Relaxed point defects in La2As4Au2Tb (Cm)

Each is one defect in a periodic cell, named by the atoms that it adds and removes. Nearby atoms may have rearranged, and its site needn't be the most stable one. Unless it was free, the lattice is the bulk crystal's, which may come from another functional.

One Tb vacancy (As32Au16La16Tb7), relaxed in r2SCAN:
71
Lattice="-1.8576 0 13.7884 5.6665 -8.6466 13.7962 5.6665 8.6466 13.7962" pbc="T T T"
As 0.006 0 5.433
Au 1.234 -2.121 5.965
Au 1.234 2.121 5.965
As 1.903 -2.087 8.496
As 1.903 2.087 8.496
Au 1.333 0 9.69
Tb 3.166 -4.313 10.402
Tb 3.166 4.313 10.402
As 4.349 -6.489 12.031
As 4.467 -2.268 12.05
As 0.464 0 12.048
As 4.467 2.268 12.05
As 4.349 6.489 12.031
La 1.939 -2.154 13.747
La 5.617 0 13.729
La 1.939 2.154 13.747
La 5.668 -4.35 13.835
La 5.668 4.35 13.835
As 3.151 -4.32 15.615
As 3.166 0 15.602
As 3.151 4.32 15.615
La 4.414 -6.491 17.416
La 4.405 -2.162 17.409
La 0.653 0 17.401
La 4.405 2.162 17.409
La 4.414 6.491 17.416
As 5.67 -4.338 19.29
As 1.885 -2.176 19.255
As 1.885 2.176 19.255
As 5.67 4.338 19.29
As 5.612 0 19.376
Au 3.149 -4.323 19.738
Au 6.918 -2.168 19.726
Au 6.918 2.168 19.726
Au 3.149 4.323 19.738
Au 3.088 0 19.816
Au 6.345 0 21.974
Au 6.329 -4.379 22.058
Au 6.329 4.379 22.058
Au 2.556 -2.159 22.162
Au 2.556 2.159 22.162
As 3.796 -4.328 22.494
As 7.558 -2.178 22.495
As 3.835 0 22.46
As 7.558 2.178 22.495
As 3.796 4.328 22.494
Tb 4.934 -6.456 24.213
Tb 5.033 -2.192 24.205
Tb 8.787 0 24.172
Tb 5.033 2.192 24.205
Tb 4.934 6.456 24.213
As 6.32 -4.35 25.794
As 6.288 0 25.802
As 6.32 4.35 25.794
La 7.534 -2.164 27.603
La 11.271 0 27.641
La 7.534 2.164 27.603
As 5.083 -6.498 29.395
As 5.04 -2.148 29.418
As 8.787 0 29.416
As 5.04 2.148 29.418
As 5.083 6.498 29.395
La 6.328 -4.309 31.191
La 6.322 0 31.215
La 6.328 4.309 31.191
As 7.569 -2.147 33.061
As 7.569 2.147 33.061
Au 8.873 0 33.587
Au 8.228 -2.128 35.833
Au 8.228 2.128 35.833
As 9.509 0 36.316
